Relaxed structures from a DFT study of the aqueous cleavage of the Ga-Sb bond of Ga(OH)2(H2O)-SbH2 (a cluster model of GaSb) by HF; 3 further explicit waters

They can include metastable forms and fragments. Learned potentials proposed many of the starting structures.

The reactants' complex (1 F, 1 Ga, 13 H, 6 O and 1 Sb atoms, singlet), relaxed in B3LYP-D4 in a continuum of water:
22
pbc="F F F"
O -0.025 2.326 -0.716
Ga -0.799 1.115 0.462
O -1.208 -0.3 -0.861
O 0.788 0.241 1.264
Sb -2.65 1.631 2.234
F 0.132 -2.312 -0.748
O 2.277 -0.709 -0.66
O 0.03 -2.22 1.88
O 1.849 1.377 -2.384
H 0.152 3.185 -0.305
H -2.145 -0.552 -0.869
H 0.528 -0.639 1.673
H 1.457 -0.03 0.547
H -3.003 -0.048 2.348
H -3.805 1.823 0.974
H -0.638 -1.196 -0.82
H 1.577 -1.387 -0.825
H 2.165 -0.035 -1.376
H 0.692 -2.792 2.296
H 0.08 -2.414 0.907
H 1.404 1.163 -3.217
H 1.142 1.775 -1.804

The products' complex (1 F, 1 Ga, 13 H, 6 O and 1 Sb atoms, singlet), relaxed in B3LYP-D4 in a continuum of water:
22
pbc="F F F"
O -1.555 -0.33 0.811
Ga 0.16 -0.352 1.52
O 0.796 -2.088 1.615
O -1.389 -0.294 -1.861
Sb -1.257 3.232 -0.328
F 0.139 0.473 3.153
O 1.439 0.511 0.455
O 1.169 -0.569 -1.784
O 1.44 -2.947 -0.833
H 0.157 -0.468 -1.921
H 0.175 -2.681 2.065
H -1.605 0.612 -2.134
H -1.519 -0.295 -0.867
H -1.547 4.886 0.047
H 0.144 3.219 0.67
H -2.039 0.467 1.079
H 1.347 -0.039 -0.885
H 1.291 1.47 0.427
H 1.318 -1.546 -1.511
H -2.242 2.723 0.987
H 1.227 -2.705 0.115
H 2.352 -3.278 -0.821

An intermediate (1 F, 1 Ga, 13 H, 6 O and 1 Sb atoms, singlet), relaxed in B3LYP-D4 in a continuum of water:
22
pbc="F F F"
O 0.617 -2.479 1.413
Ga -1.301 0.79 0.555
O 0.582 1.345 0.731
O -1.051 -0.982 -0.059
Sb -2.716 2.524 -0.807
F -1.652 0.596 2.36
O 1.99 -0.295 2.218
O 0.454 -0.911 -2.311
O 1.664 1.421 -1.659
H 0.115 -2.927 2.11
H 1.055 1.412 -0.159
H -0.152 -0.823 -3.063
H -1.896 -1.407 -0.274
H -1.952 1.993 -2.255
H -3.971 1.365 -1.009
H -0.06 -1.976 0.881
H 1.522 -1.151 2.023
H 1.842 -0.13 3.162
H 2.626 1.301 -1.672
H -0.135 -0.972 -1.511
H 1.138 0.739 1.32
H 1.284 0.566 -1.996

An intermediate (1 F, 1 Ga, 13 H, 6 O and 1 Sb atoms, singlet), relaxed in B3LYP-D4 in a continuum of water:
22
pbc="F F F"
O -1.508 -2.165 0.685
Ga -0.826 -0.677 -0.164
O -1.561 -0.188 -1.792
O -1.042 0.752 1.023
Sb 1.825 -0.975 -0.495
F -0.104 0.452 3.169
O 0.012 2.949 -0.157
O 0.021 1.839 -2.656
O 0.186 -2.3 2.902
H -1.465 -2.952 0.12
H -1.587 -0.934 -2.411
H -0.694 1.598 0.633
H -0.533 0.603 2.177
H 2.806 -0.355 0.725
H 2.5 -0.257 -1.86
H 2.412 -2.548 -0.624
H -0.567 3.726 -0.171
H 0.04 2.628 -1.095
H 0.897 1.455 -2.816
H -0.556 1.063 -2.424
H 0.16 -1.343 3.106
H -0.417 -2.373 2.126

An intermediate (1 F, 1 Ga, 13 H, 6 O and 1 Sb atoms, singlet), relaxed in B3LYP-D4 in a continuum of water:
22
pbc="F F F"
O 1.885 -0.616 0.053
Ga 1.074 -0.081 1.609
O 0.323 -1.564 2.422
O -0.646 0.63 -2.494
Sb -0.84 1.728 1.135
F 2.251 0.728 2.758
O -1.852 -2.169 0.903
O -0.203 -1.785 -1.325
O 1.841 1.534 -1.744
H 1.988 0.145 -0.564
H 0.086 -1.383 3.345
H -0.568 -0.286 -2.118
H -0.78 0.505 -3.445
H -1.412 2.576 2.471
H -0.486 2.974 0.064
H 0.598 -1.454 -0.847
H -1.108 -1.957 1.526
H -2.263 1.107 0.49
H -0.853 -1.949 -0.603
H -2.445 -1.404 0.96
H 2.453 1.457 -2.491
H 0.959 1.266 -2.104

An intermediate (1 F, 1 Ga, 13 H, 6 O and 1 Sb atoms, singlet), relaxed in B3LYP-D4 in a continuum of water:
22
pbc="F F F"
O 1.59 0.861 0.096
Ga -0.039 1.248 1.033
O -1.411 1.092 -0.283
O -0.148 0.018 2.371
Sb 0.153 2.477 -3.002
F 0.024 2.988 1.494
O -2.015 -1.372 -0.733
O 2.029 -1.636 -0.107
O -0.28 -2.353 1.118
H 1.793 -0.153 -0.012
H -1.688 0.121 -0.477
H -1.065 1.493 -1.168
H -0.83 0.231 3.026
H 0.449 3.963 -2.166
H 1.69 1.872 -2.454
H 1.573 1.247 -0.814
H -1.47 -1.859 -0.064
H -2.938 -1.577 -0.518
H 2.03 -1.918 -1.036
H 1.217 -2.04 0.295
H -0.279 -1.564 1.725
H -0.385 -3.139 1.675
